Relaxed structures: C2/m CuNbO3(110) on C2/c Y2SiO5(10-1)

2 cells of CuNbO3(110) on 1 of Y2SiO5(10-1), with [001] along [010]; the film is strained by +1.0% and −2.2% in the plane and +0.9% along its normal. The learned potential PET-MAD placed the film on the substrate, for up to three pairs of terminations. DFT then relaxed up to 6 Å on each side of the interface, with the rest of the substrate held and the rest of the film rigid, and the same atoms of each slab alone.

The strained slab of C2/m CuNbO3(110) alone (32 Cu, 32 Nb and 96 O atoms), relaxed in r2SCAN+rVV10:
160
Lattice="6.704 0 0 0 12.4875 0 0 0 38.4" pbc="T T F"
O 2.209 3.241 6.66
O 2.209 9.484 6.659
O 4.798 0.045 7.772
O 4.798 6.289 7.771
O 6.316 2.598 7.893
O 6.316 8.842 7.893
O 0.736 5.378 7.998
O 0.736 11.622 7.998
Nb 1.459 3.558 8.157
Nb 1.459 9.802 8.157
Nb 6.382 0.673 8.36
Cu 3.319 0.858 8.399
Nb 6.382 6.917 8.36
Cu 3.319 7.102 8.399
Cu 4.735 3.27 8.65
Cu 4.735 9.514 8.65
O 1.697 1.565 8.906
O 1.697 7.809 8.906
O 3.127 4.031 9.231
O 3.127 10.275 9.231
O 6.234 0.772 10.249
O 6.234 7.016 10.248
O 0.936 3.441 10.492
O 0.937 9.685 10.492
Cu 4.662 1.604 10.776
Cu 4.662 7.847 10.776
O 2.05 6.025 10.94
O 2.05 12.269 10.939
Nb 1.354 1.545 11.018
Cu 6.056 4.114 11.048
Nb 1.355 7.788 11.018
Cu 6.056 10.358 11.048
Nb 2.893 4.353 11.226
Nb 2.892 10.597 11.226
O 3.095 2.291 11.459
O 3.095 8.534 11.459
O 4.555 4.881 11.654
O 4.555 11.124 11.653
O 0.501 1.587 12.657
O 0.501 7.831 12.657
O 2.062 4.254 13.039
O 2.062 10.498 13.039
O 4.664 0.893 13.961
O 4.664 7.137 13.961
O 6.177 3.51 14.322
O 6.177 9.754 14.322
Nb 6.3 1.496 14.406
Nb 6.3 7.74 14.406
Cu 3.178 1.654 14.639
Cu 3.178 7.898 14.639
Nb 1.281 4.352 14.719
O 0.497 6.043 14.705
Nb 1.281 10.595 14.719
O 0.497 12.287 14.705
Cu 4.591 4.158 15.034
Cu 4.591 10.402 15.034
O 1.595 2.361 15.217
O 1.595 8.604 15.217
O 2.985 4.878 15.613
O 2.985 11.122 15.613
O 6.122 1.655 16.433
O 6.122 7.899 16.433
O 0.81 4.175 16.829
O 0.81 10.419 16.829
Cu 4.511 2.371 17.01
Cu 4.511 8.615 17.01
O 1.901 0.489 17.339
Nb 1.121 2.181 17.326
O 1.901 6.733 17.339
Nb 1.121 8.425 17.326
Cu 5.927 4.878 17.402
Cu 5.927 11.122 17.402
Nb 2.808 5.037 17.64
Nb 2.808 11.281 17.64
O 2.933 3.026 17.725
O 2.933 9.27 17.725
O 4.446 5.647 18.076
O 4.446 11.891 18.076
O 0.35 2.288 19.009
O 0.35 8.532 19.009
O 1.911 4.955 19.391
O 1.911 11.199 19.391
O 4.513 1.593 20.313
O 4.513 7.837 20.313
O 6.027 4.211 20.675
O 6.027 10.455 20.675
Nb 6.15 2.197 20.758
Nb 6.15 8.44 20.758
Cu 3.027 2.354 20.991
Cu 3.027 8.598 20.991
O 0.346 0.5 21.057
Nb 1.131 5.052 21.072
O 0.346 6.744 21.057
Nb 1.131 11.296 21.072
Cu 4.441 4.859 21.386
Cu 4.441 11.102 21.386
O 1.444 3.061 21.569
O 1.444 9.305 21.569
O 2.835 5.579 21.965
O 2.835 11.823 21.965
O 5.972 2.356 22.785
O 5.972 8.6 22.785
O 0.659 4.875 23.182
O 0.659 11.119 23.182
Cu 4.361 3.072 23.362
Cu 4.361 9.315 23.362
O 1.751 1.19 23.691
Nb 0.971 2.882 23.678
O 1.751 7.433 23.691
Nb 0.971 9.125 23.678
Cu 5.776 5.578 23.754
Cu 5.776 11.822 23.754
Nb 2.658 5.738 23.992
Nb 2.658 11.982 23.992
O 2.783 3.727 24.077
O 2.783 9.97 24.077
O 4.296 0.104 24.428
O 4.296 6.348 24.428
O 0.2 2.989 25.361
O 0.2 9.232 25.361
O 1.761 5.655 25.743
O 1.761 11.899 25.743
O 4.402 2.363 26.739
O 4.402 8.606 26.739
O 5.872 4.954 26.937
O 5.872 11.198 26.937
Nb 6.064 2.894 27.171
Nb 6.064 9.138 27.171
O 0.212 1.22 27.445
Cu 2.9 3.119 27.368
Nb 0.905 5.701 27.379
O 0.212 7.463 27.445
Cu 2.9 9.363 27.368
Nb 0.905 11.945 27.379
Cu 4.303 5.661 27.608
Cu 4.303 11.905 27.608
O 1.314 3.811 27.913
O 1.314 10.055 27.913
O 2.736 0.242 28.149
O 2.736 6.486 28.149
O 5.833 3.209 29.164
O 5.833 9.453 29.164
O 0.564 5.686 29.484
O 0.564 11.929 29.484
Cu 4.218 3.949 29.774
Cu 4.218 10.193 29.774
Cu 5.681 0.2 30.025
Nb 2.591 0.353 30.034
Cu 5.681 6.443 30.025
Nb 2.591 6.596 30.034
Nb 0.789 3.71 30.237
Nb 0.789 9.954 30.237
O 1.534 1.887 30.416
O 1.534 8.131 30.416
O 2.64 4.674 30.522
O 2.64 10.918 30.522
O 4.174 0.954 30.664
O 4.174 7.198 30.664
O 0.034 4.005 31.739
O 0.034 10.249 31.739

The interface (32 Cu, 32 Nb, 176 O, 16 Si and 32 Y atoms), relaxed in r2SCAN+rVV10:
288
Lattice="6.704 0 0 0 12.4875 0 0 0 60.48" pbc="T T F"
O 0.395 9.418 7.642
O 2.984 3.178 7.668
O 1.784 0.654 7.804
O 1.585 6.897 7.808
Y 1.71 4.808 8.367
Y 1.655 11.051 8.362
Si 2.59 1.858 8.518
Si 0.768 8.102 8.506
O 6.327 4.35 8.597
O 3.739 10.589 8.598
Y 5.967 2.315 9.312
O 6.143 7.563 9.333
Y 4.083 8.552 9.313
O 3.911 1.316 9.355
O 1.522 2.506 9.632
O 1.824 8.751 9.633
O 6.327 0.091 10
O 3.731 6.327 10
Y 5.83 5.545 10.403
Y 4.233 11.784 10.408
O 1.383 5.298 10.58
O 1.971 11.54 10.576
O 5.968 3.351 11.194
Si 2.751 5.924 11.24
O 4.085 9.591 11.195
Si 0.605 12.168 11.236
Y 1.646 3.095 11.77
Y 1.706 9.342 11.77
O 3.372 4.613 11.975
O 6.68 10.858 11.967
O 0.918 0.916 12.206
O 2.44 7.162 12.206
O 5.743 5.852 12.724
O 4.314 12.095 12.726
O 3.344 2.121 13.011
O 0.009 8.365 13.011
Y 5.062 3.652 13.202
Y 4.994 9.896 13.202
O 0.649 3.321 13.682
O 2.703 9.565 13.682
Si 3.963 0.807 13.754
Si 6.093 7.051 13.754
Y 0.849 1.166 14.425
Y 2.503 7.409 14.425
O 5.29 1.431 14.497
O 4.766 7.675 14.497
O 2.914 0.32 14.9
O 0.438 6.564 14.9
O 2.914 5.276 15.1
O 0.438 11.52 15.1
O 5.29 4.165 15.502
O 4.766 10.408 15.502
Y 0.849 4.43 15.575
Y 2.503 10.674 15.575
Si 3.963 4.789 16.246
Si 6.093 11.032 16.246
O 0.649 2.274 16.318
O 2.703 8.518 16.318
Y 5.062 1.943 16.798
Y 4.994 8.187 16.798
O 3.344 3.474 16.989
O 0.009 9.718 16.989
O 4.334 6.005 17.239
O 5.722 12.249 17.239
O 0.982 4.715 17.827
O 2.37 10.959 17.827
O 3.361 1.002 18.077
O 6.695 7.246 18.077
Y 1.642 2.533 18.268
Y 1.71 8.777 18.268
O 6.055 2.202 18.749
O 4.001 8.446 18.749
Si 0.611 5.932 18.82
Si 2.741 12.175 18.82
Y 5.855 0.046 19.491
Y 4.201 6.29 19.491
O 1.414 0.312 19.564
O 1.938 6.556 19.564
O 6.266 5.444 19.966
O 3.79 11.688 19.966
O 3.79 4.157 20.166
O 6.266 10.4 20.166
O 1.414 3.046 20.569
Y 5.855 3.311 20.641
O 1.938 9.289 20.569
Y 4.201 9.555 20.641
Si 2.741 3.669 21.313
Si 0.611 9.913 21.313
O 6.055 1.155 21.384
O 4.001 7.399 21.384
Y 1.642 0.824 21.864
Y 1.71 7.068 21.864
O 3.368 2.349 22.036
O 6.665 8.57 21.995
O 2.363 4.898 22.284
O 0.934 11.096 22.383
O 5.84 3.522 22.89
O 4.245 9.764 22.888
O 3.362 12.325 22.975
Y 5.065 1.344 23.269
O 0.098 6.059 23.271
Y 4.972 7.577 23.265
O 2.662 7.437 23.835
Si 3.926 11.042 23.786
Si 6.002 4.763 23.892
O 0.662 1.031 23.978
O 4.582 5.417 24.349
O 5.276 11.647 24.499
Y 2.241 5.307 24.576
Y 0.772 11.436 24.682
O 2.601 3.192 25.101
O 2.958 10.752 25.078
O 0.639 9.208 25.155
O 0.111 4.393 25.268
O 5 1.782 25.43
O 4.932 8.01 25.462
Y 2.655 8.416 25.869
Y 0.636 2.192 25.952
Si 3.695 2.513 26.078
Si 6.22 8.695 26.196
O 2.88 6.331 26.39
Y 4.969 5.887 26.605
O 2.81 1.248 26.657
Y 4.434 12.038 26.673
O 6.648 0.204 26.899
O 5.65 9.997 26.943
O 4.399 3.693 26.954
O 0.19 7.467 27.06
O 3.156 10.055 27.758
O 4.654 7.719 28.341
O 0.235 2.509 28.371
O 5.907 5.243 28.599
O 4.626 1.674 28.744
Cu 1.584 9.733 28.693
O 5.211 11.601 28.848
Nb 6.566 0.604 28.908
Cu 1.722 3.441 28.922
Nb 4.746 9.684 28.856
Nb 4.803 3.607 29.028
O 3.202 4.474 29.134
Cu 3.146 6.987 29.071
Cu 3.008 0.941 29.248
Nb 6.595 7.054 29.221
O 6.666 9.066 29.324
O 1.49 12.43 29.336
O 1.535 6.653 29.748
O 4.151 9.59 30.588
O 6.086 0.749 30.91
O 4.934 3.455 30.899
O 5.777 6.886 30.94
O 2.031 3.804 31.765
O 1.909 10.477 32.11
O 3.513 1.403 32.297
Nb 3.678 3.418 32.403
O 3.428 7.738 32.373
Nb 3.537 9.773 32.44
Nb 5.366 0.615 32.602
Cu 0.53 3.188 32.557
O 4.59 11.379 32.603
Nb 5.212 6.855 32.742
Cu 0.454 9.588 32.681
O 4.362 5.215 32.802
Cu 1.919 0.76 33.037
Cu 1.835 7.094 33.029
O 5.641 2.576 33.24
O 5.575 8.844 33.187
O 0.268 0.073 33.604
O 0.268 6.317 33.604
O 3.405 3.296 34.424
O 3.405 9.54 34.424
O 4.796 0.777 34.82
O 4.796 7.02 34.82
Cu 1.794 2.58 35.001
Cu 1.794 8.824 35.001
Nb 5.108 2.77 35.316
O 5.888 4.462 35.329
Nb 5.108 9.014 35.316
O 5.888 10.706 35.329
Cu 3.21 0.074 35.393
Cu 3.21 6.317 35.393
Nb 0.091 6.158 35.631
Nb 0.091 12.402 35.631
O 0.216 1.925 35.715
O 0.216 8.169 35.715
O 1.729 5.548 36.067
O 1.729 11.792 36.067
O 4.337 2.663 37
O 4.337 8.907 37
O 5.898 6.24 37.382
O 5.898 12.484 37.382
O 1.796 3.358 38.304
O 1.796 9.602 38.304
O 3.309 0.741 38.665
Nb 3.433 2.755 38.749
O 3.309 6.984 38.665
Nb 3.433 8.999 38.749
Cu 0.31 2.597 38.982
O 4.333 4.451 39.047
Cu 0.31 8.841 38.982
O 4.333 10.695 39.047
Nb 5.117 6.143 39.062
Nb 5.117 12.387 39.062
Cu 1.724 0.093 39.377
Cu 1.724 6.337 39.377
O 5.431 1.891 39.56
O 5.431 8.134 39.56
O 0.118 5.616 39.956
O 0.118 11.86 39.956
O 3.255 2.595 40.776
O 3.255 8.839 40.776
O 4.646 0.076 41.172
O 4.646 6.32 41.172
Cu 1.644 1.88 41.353
Cu 1.644 8.124 41.353
Nb 4.957 2.07 41.668
O 5.738 3.762 41.682
Cu 3.059 5.617 41.745
Nb 4.957 8.314 41.668
O 5.738 10.006 41.682
Cu 3.059 11.861 41.745
Nb 6.645 5.457 41.983
Nb 6.645 11.701 41.983
O 0.066 1.225 42.068
O 0.066 7.469 42.068
O 1.578 4.848 42.419
O 1.578 11.091 42.419
O 4.187 1.963 43.352
O 4.187 8.207 43.352
O 5.748 5.54 43.734
O 5.748 11.783 43.734
O 1.646 2.658 44.656
O 1.646 8.901 44.656
O 3.159 0.04 45.018
O 3.159 6.284 45.018
Nb 3.282 2.054 45.101
Nb 3.282 8.298 45.101
Cu 0.159 1.897 45.334
Cu 0.159 8.14 45.334
O 4.183 3.751 45.4
Nb 4.967 5.443 45.414
O 4.183 9.995 45.4
Nb 4.967 11.686 45.414
Cu 1.573 5.636 45.729
Cu 1.573 11.88 45.729
O 5.281 1.19 45.912
O 5.281 7.434 45.912
O 6.671 4.916 46.308
O 6.671 11.16 46.308
O 3.104 1.895 47.128
O 3.104 8.139 47.128
O 4.506 5.624 47.539
O 4.506 11.867 47.539
Cu 1.493 1.171 47.701
Cu 1.493 7.415 47.701
Nb 4.81 1.382 47.999
O 5.587 3.058 48.027
Nb 4.81 7.626 47.999
O 5.587 9.301 48.027
Cu 2.915 4.918 48.083
Cu 2.915 11.162 48.083
Nb 6.516 4.766 48.333
Nb 6.516 11.01 48.333
O 6.611 0.532 48.427
O 6.611 6.776 48.427
O 1.445 4.138 48.758
O 1.445 10.382 48.758
O 4.017 1.335 49.728
O 4.017 7.578 49.728
O 5.661 4.765 50.096
O 5.661 11.009 50.096
Nb 3.7 1.306 51.595
Nb 3.7 7.55 51.595
O 1.985 1.74 51.948
Nb 5.237 4.712 51.893
O 3.32 5.577 51.864
O 1.985 7.984 51.948
Nb 5.237 10.956 51.893
O 3.32 11.82 51.864
Cu 0.337 1.105 52.249
O 4.394 3.012 52.16
Cu 0.337 7.349 52.249
O 4.394 9.256 52.16
Cu 1.66 4.944 52.309
Cu 1.66 11.188 52.309
O 5.357 0.443 52.402
O 5.357 6.687 52.402
O 0.046 4.313 52.813
O 0.046 10.557 52.813

The strained slab of C2/m CuNbO3(110) alone (32 Cu, 32 Nb and 96 O atoms), relaxed in r2SCAN+rVV10:
160
Lattice="6.704 0 0 0 12.4875 0 0 0 38.4" pbc="T T F"
O 3.359 3.844 6.754
O 3.358 10.088 6.755
O 4.707 1.474 7.197
Cu 1.734 3.215 7.218
O 4.706 7.718 7.197
Cu 1.733 9.459 7.219
O 5.746 5.137 7.374
O 5.746 11.381 7.373
Cu 3.053 0.821 7.473
Cu 3.053 7.065 7.473
O 0.069 2.552 7.558
O 0.069 8.796 7.557
Nb 4.874 3.444 7.653
Nb 4.874 9.688 7.653
O 1.428 0.214 7.822
O 1.428 6.457 7.822
Nb 6.382 0.596 7.97
Nb 6.382 6.84 7.97
O 4.469 3.42 9.48
O 4.469 9.664 9.48
O 6.02 0.634 9.842
O 6.02 6.878 9.842
O 1.962 4.029 10.825
O 1.962 10.272 10.825
O 3.476 1.411 11.176
Nb 3.61 3.429 11.22
O 3.476 7.654 11.176
Nb 3.61 9.673 11.22
Cu 0.487 3.266 11.501
Cu 0.487 9.51 11.501
Nb 5.274 0.57 11.576
O 4.507 5.129 11.576
Nb 5.274 6.813 11.576
O 4.507 11.373 11.577
Cu 1.886 0.792 11.892
Cu 1.886 7.036 11.892
O 5.597 2.571 12.043
O 5.597 8.815 12.043
O 0.281 0.052 12.45
O 0.281 6.296 12.45
O 3.419 3.275 13.27
O 3.419 9.519 13.27
O 4.81 0.756 13.666
O 4.81 7 13.666
Cu 1.808 2.56 13.847
Cu 1.808 8.803 13.847
Cu 3.223 0.053 14.239
Nb 5.121 2.75 14.162
O 5.902 4.442 14.176
Cu 3.223 6.297 14.239
Nb 5.121 8.993 14.162
O 5.902 10.685 14.176
Nb 0.105 6.137 14.477
Nb 0.105 12.381 14.477
O 0.229 1.905 14.562
O 0.229 8.149 14.562
O 1.742 5.527 14.913
O 1.742 11.771 14.913
O 4.351 2.643 15.846
O 4.351 8.887 15.846
O 5.912 6.22 16.228
O 5.912 12.463 16.228
O 1.81 3.337 17.15
O 1.81 9.581 17.15
O 3.323 0.72 17.512
O 3.323 6.964 17.512
Nb 3.446 2.734 17.595
Nb 3.446 8.978 17.595
Cu 0.323 2.577 17.828
Cu 0.323 8.82 17.828
O 4.347 4.431 17.894
Nb 5.131 6.123 17.909
O 4.347 10.675 17.894
Nb 5.131 12.366 17.909
Cu 1.737 0.072 18.223
Cu 1.737 6.316 18.223
O 5.444 1.87 18.406
O 5.444 8.114 18.406
O 0.131 5.596 18.802
O 0.131 11.839 18.802
O 3.268 2.575 19.622
O 3.268 8.819 19.622
O 4.659 0.056 20.019
O 4.659 6.299 20.019
Cu 1.657 1.859 20.199
Cu 1.657 8.103 20.199
Nb 4.971 2.049 20.515
O 5.751 3.741 20.528
Nb 4.971 8.293 20.515
O 5.751 9.985 20.528
Cu 3.073 5.596 20.591
Cu 3.073 11.84 20.591
Nb 6.658 5.437 20.829
Nb 6.658 11.681 20.829
O 0.079 1.204 20.914
O 0.079 7.448 20.914
O 1.592 4.827 21.265
O 1.592 11.071 21.265
O 4.2 1.942 22.198
O 4.2 8.186 22.198
O 5.761 5.519 22.58
O 5.761 11.763 22.58
O 1.659 2.637 23.502
O 1.659 8.881 23.502
O 3.172 0.019 23.864
Nb 3.296 2.034 23.947
O 3.172 6.263 23.864
Nb 3.296 8.278 23.947
Cu 0.173 1.876 24.18
O 4.196 3.73 24.246
Cu 0.173 8.12 24.18
O 4.196 9.974 24.246
Nb 4.98 5.422 24.261
Nb 4.98 11.666 24.261
Cu 1.587 5.615 24.576
Cu 1.587 11.859 24.576
O 5.294 1.169 24.758
O 5.294 7.413 24.758
O 6.685 4.895 25.154
O 6.685 11.139 25.154
O 3.118 1.874 25.974
O 3.118 8.118 25.974
O 4.519 5.603 26.385
O 4.519 11.847 26.385
Cu 1.506 1.15 26.547
Cu 1.506 7.394 26.547
Nb 4.823 1.362 26.845
Nb 4.823 7.606 26.845
O 5.601 3.037 26.873
Cu 2.929 4.897 26.929
O 5.601 9.281 26.873
Cu 2.929 11.141 26.929
Nb 6.529 4.745 27.18
Nb 6.529 10.989 27.18
O 6.625 0.511 27.273
O 6.625 6.755 27.273
O 1.459 4.118 27.604
O 1.459 10.361 27.604
O 4.03 1.314 28.575
O 4.03 7.558 28.575
O 5.675 4.745 28.942
O 5.675 10.988 28.942
Nb 3.713 1.286 30.442
Nb 3.713 7.53 30.442
Nb 5.251 4.691 30.739
O 3.333 5.556 30.71
Nb 5.251 10.935 30.739
O 3.333 11.8 30.71
O 1.999 1.719 30.794
O 1.999 7.963 30.794
O 4.407 2.991 31.006
O 4.407 9.235 31.006
Cu 0.35 1.085 31.096
Cu 0.35 7.328 31.096
O 5.371 0.422 31.248
Cu 1.673 4.924 31.156
O 5.371 6.666 31.248
Cu 1.673 11.167 31.156
O 0.059 4.293 31.66
O 0.059 10.536 31.66

The interface (32 Cu, 32 Nb, 176 O, 16 Si and 32 Y atoms), relaxed in r2SCAN+rVV10:
288
Lattice="6.704 0 0 0 12.4875 0 0 0 60.48" pbc="T T F"
O 3.948 6.205 7.325
O 6.107 12.444 7.327
O 1.373 5.324 7.764
O 1.976 11.562 7.761
Y 5.903 5.537 7.912
Y 4.15 11.778 7.908
Si 2.784 5.902 8.393
Si 0.568 12.144 8.394
O 6 3.556 8.518
O 4.055 9.799 8.519
Y 1.461 3.179 9.025
Y 1.892 9.421 9.025
O 0.897 0.965 9.333
O 3.217 4.616 9.333
O 2.464 7.208 9.335
O 0.14 10.86 9.34
O 4.377 12.091 10.047
O 5.678 5.846 10.051
O 3.307 2.072 10.166
O 0.044 8.314 10.167
Y 4.96 3.655 10.445
Y 5.098 9.901 10.445
Si 3.933 0.823 10.998
O 0.611 3.321 10.956
Si 6.122 7.066 11.001
O 2.741 9.565 10.956
Y 0.798 1.146 11.623
Y 2.554 7.391 11.624
O 5.234 1.468 11.757
O 4.821 7.712 11.759
O 2.868 0.327 12.117
O 0.482 6.572 12.123
O 2.921 5.271 12.359
O 0.429 11.515 12.358
O 5.29 4.165 12.762
Y 0.849 4.43 12.834
O 4.766 10.408 12.762
Y 2.503 10.674 12.834
Si 3.963 4.789 13.505
Si 6.093 11.032 13.505
O 0.649 2.274 13.577
O 2.703 8.518 13.577
Y 5.062 1.943 14.057
Y 4.994 8.187 14.057
O 3.344 3.474 14.248
O 0.009 9.718 14.248
O 4.334 6.005 14.499
O 5.722 12.249 14.499
O 0.982 4.715 15.086
O 2.37 10.959 15.086
O 3.361 1.002 15.337
O 6.695 7.246 15.337
Y 1.642 2.533 15.528
Y 1.71 8.777 15.528
O 6.055 2.202 16.008
O 4.001 8.446 16.008
Si 0.611 5.932 16.079
Si 2.741 12.175 16.079
Y 5.855 0.046 16.751
O 1.414 0.312 16.823
Y 4.201 6.29 16.751
O 1.938 6.556 16.823
O 6.266 5.444 17.225
O 3.79 11.688 17.225
O 3.79 4.157 17.425
O 6.266 10.4 17.425
O 1.414 3.046 17.828
O 1.938 9.289 17.828
Y 5.855 3.311 17.9
Y 4.201 9.555 17.9
O 6.055 1.155 18.643
Si 2.741 3.669 18.572
O 4.001 7.399 18.643
Si 0.611 9.913 18.572
Y 1.642 0.824 19.123
Y 1.71 7.068 19.123
O 3.361 2.355 19.314
O 6.695 8.599 19.314
O 2.37 4.886 19.565
O 0.982 11.13 19.565
O 5.722 3.596 20.152
O 4.334 9.84 20.152
O 0.009 6.127 20.403
O 3.344 12.37 20.403
Y 5.062 1.414 20.594
Y 4.994 7.658 20.594
O 0.649 1.083 21.074
Si 6.093 4.812 21.145
O 2.703 7.327 21.074
Si 3.963 11.056 21.145
Y 2.513 5.184 21.832
O 4.751 5.423 21.849
Y 0.872 11.424 21.817
O 5.303 11.679 21.868
O 0.406 4.362 22.335
O 2.939 10.577 22.318
O 0.461 9.332 22.549
O 2.888 3.072 22.656
O 5.244 1.881 22.886
O 4.801 8.128 22.857
Y 0.812 2.212 22.966
Y 2.518 8.427 23.027
Si 6.093 8.771 23.637
O 0.617 0.074 23.699
Si 3.983 2.528 23.736
O 2.794 6.276 23.694
Y 5.152 5.915 24.121
Y 5.112 12.221 24.156
O 0.064 7.482 24.364
O 3.4 1.209 24.513
O 5.551 9.961 24.601
O 4.54 3.705 24.687
O 0.928 2.481 25.197
O 2.277 8.665 25.293
O 0.121 5.024 25.621
Y 1.983 6.465 25.718
Y 1.501 0.366 25.751
O 2.906 11.152 25.869
O 4.219 6.194 26.031
O 6.065 12.238 26.133
Si 0.887 3.716 26.226
Si 2.429 9.721 26.503
O 2.345 4.226 26.688
Y 4.527 4.338 26.844
Y 5.438 10.328 26.78
O 0.968 9.794 27.388
O 6.663 3.291 27.516
O 3.622 9.324 27.501
O 2.298 0.972 27.841
O 2.232 6.934 27.942
O 5.467 10.305 29.106
O 5.005 4.383 29.182
O 6.662 1.483 29.443
O 6.691 7.739 29.353
Nb 0.491 9.756 29.424
Nb 6.631 3.484 29.514
Nb 1.867 0.781 29.565
O 0.987 5.043 29.574
Nb 1.747 6.805 29.627
Cu 3.859 9.435 29.574
O 1.221 11.473 29.634
Cu 3.591 3.505 29.87
Cu 5.09 7.094 30.048
Cu 5.087 0.888 30.096
O 1.992 2.712 30.207
O 2.181 8.829 30.187
O 3.465 0.225 30.578
O 3.452 6.361 30.586
O 6.689 9.59 31.412
O 6.531 3.37 31.511
O 1.301 0.831 31.861
O 1.274 7.048 31.869
Cu 5.018 8.886 31.931
Cu 4.953 2.66 32.116
O 2.345 4.514 32.32
O 2.403 10.706 32.308
Cu 6.411 0.159 32.398
Nb 1.585 2.795 32.368
Cu 6.384 6.371 32.42
Nb 1.59 8.985 32.367
Nb 3.251 6.204 32.631
Nb 3.161 12.417 32.623
O 3.441 8.213 32.692
O 3.367 2.007 32.751
O 4.868 11.98 32.98
O 4.893 5.61 33.062
O 0.837 2.712 34.051
O 0.837 8.956 34.051
O 2.398 0.045 34.432
O 2.398 6.288 34.432
O 5 3.406 35.354
O 5 9.65 35.354
O 6.513 0.789 35.716
O 6.513 7.033 35.716
Nb 6.637 2.803 35.799
Nb 6.637 9.047 35.799
Cu 3.514 2.646 36.032
Cu 3.514 8.889 36.032
O 0.833 4.5 36.098
Nb 1.617 6.191 36.113
O 0.833 10.743 36.098
Nb 1.617 12.435 36.113
Cu 4.928 0.141 36.428
Cu 4.928 6.385 36.428
O 1.931 1.939 36.611
O 1.931 8.183 36.611
O 3.321 5.665 37.006
O 3.321 11.908 37.006
O 6.459 2.644 37.826
O 6.459 8.888 37.826
O 1.146 0.124 38.223
O 1.146 6.368 38.223
Cu 4.848 1.928 38.403
Cu 4.848 8.172 38.403
Nb 1.457 2.118 38.719
O 2.238 3.81 38.732
Nb 1.457 8.362 38.719
O 2.238 10.054 38.732
Cu 6.263 5.665 38.796
Cu 6.263 11.909 38.796
Nb 3.145 5.506 39.034
Nb 3.145 11.749 39.034
O 3.269 1.273 39.118
O 3.269 7.517 39.118
O 4.782 4.896 39.469
O 4.782 11.14 39.469
O 0.687 2.011 40.403
O 0.687 8.255 40.403
O 2.248 5.588 40.784
O 2.248 11.832 40.784
O 4.85 2.706 41.707
O 4.85 8.95 41.707
O 6.363 0.088 42.068
O 6.363 6.332 42.068
Nb 6.486 2.103 42.152
Nb 6.486 8.346 42.152
Cu 3.363 1.945 42.384
Cu 3.363 8.189 42.384
O 0.683 3.799 42.45
Nb 1.467 5.491 42.465
O 0.683 10.043 42.45
Nb 1.467 11.735 42.465
Cu 4.777 5.684 42.78
Cu 4.777 11.928 42.78
O 1.781 1.238 42.963
O 1.781 7.482 42.963
O 3.171 4.964 43.358
O 3.171 11.208 43.358
O 6.308 1.943 44.178
O 6.308 8.187 44.178
O 0.995 5.668 44.575
O 0.995 11.911 44.575
Cu 4.697 1.228 44.756
Cu 4.697 7.471 44.756
Nb 1.307 1.418 45.071
O 2.087 3.11 45.084
Cu 6.113 4.965 45.148
Nb 1.307 7.661 45.071
O 2.087 9.354 45.084
Cu 6.113 11.208 45.148
Nb 2.994 4.805 45.386
Nb 2.994 11.049 45.386
O 3.119 0.573 45.471
O 3.119 6.817 45.471
O 4.632 4.196 45.822
O 4.632 10.439 45.822
O 0.536 1.311 46.755
O 0.536 7.555 46.755
O 2.097 4.887 47.137
O 2.097 11.131 47.137
O 4.738 1.937 48.133
O 4.738 8.18 48.133
O 6.208 5.589 48.33
O 6.208 11.833 48.33
Nb 6.4 1.405 48.564
Nb 6.4 7.649 48.564
Cu 3.236 1.18 48.762
O 0.549 3.079 48.839
Nb 1.241 4.842 48.773
Cu 3.236 7.424 48.762
O 0.549 9.323 48.839
Nb 1.241 11.086 48.773
Cu 4.64 4.882 49.002
Cu 4.64 11.126 49.002
O 1.651 0.488 49.306
O 1.651 6.732 49.306
O 3.072 4.057 49.543
O 3.072 10.301 49.543
O 6.169 1.09 50.558
O 6.169 7.334 50.558
O 0.9 4.857 50.878
O 0.9 11.101 50.878
Cu 4.554 0.35 51.167
Cu 4.554 6.594 51.167
Nb 2.927 3.947 51.427
Cu 6.017 4.1 51.419
Nb 2.927 10.191 51.427
Cu 6.017 10.343 51.419
Nb 1.126 0.589 51.63
Nb 1.126 6.833 51.63
O 1.87 2.413 51.809
O 1.87 8.656 51.809
O 2.976 5.869 51.915
O 2.976 12.112 51.915
O 4.51 3.345 52.057
O 4.51 9.589 52.057
O 0.37 0.294 53.132
O 0.37 6.538 53.132
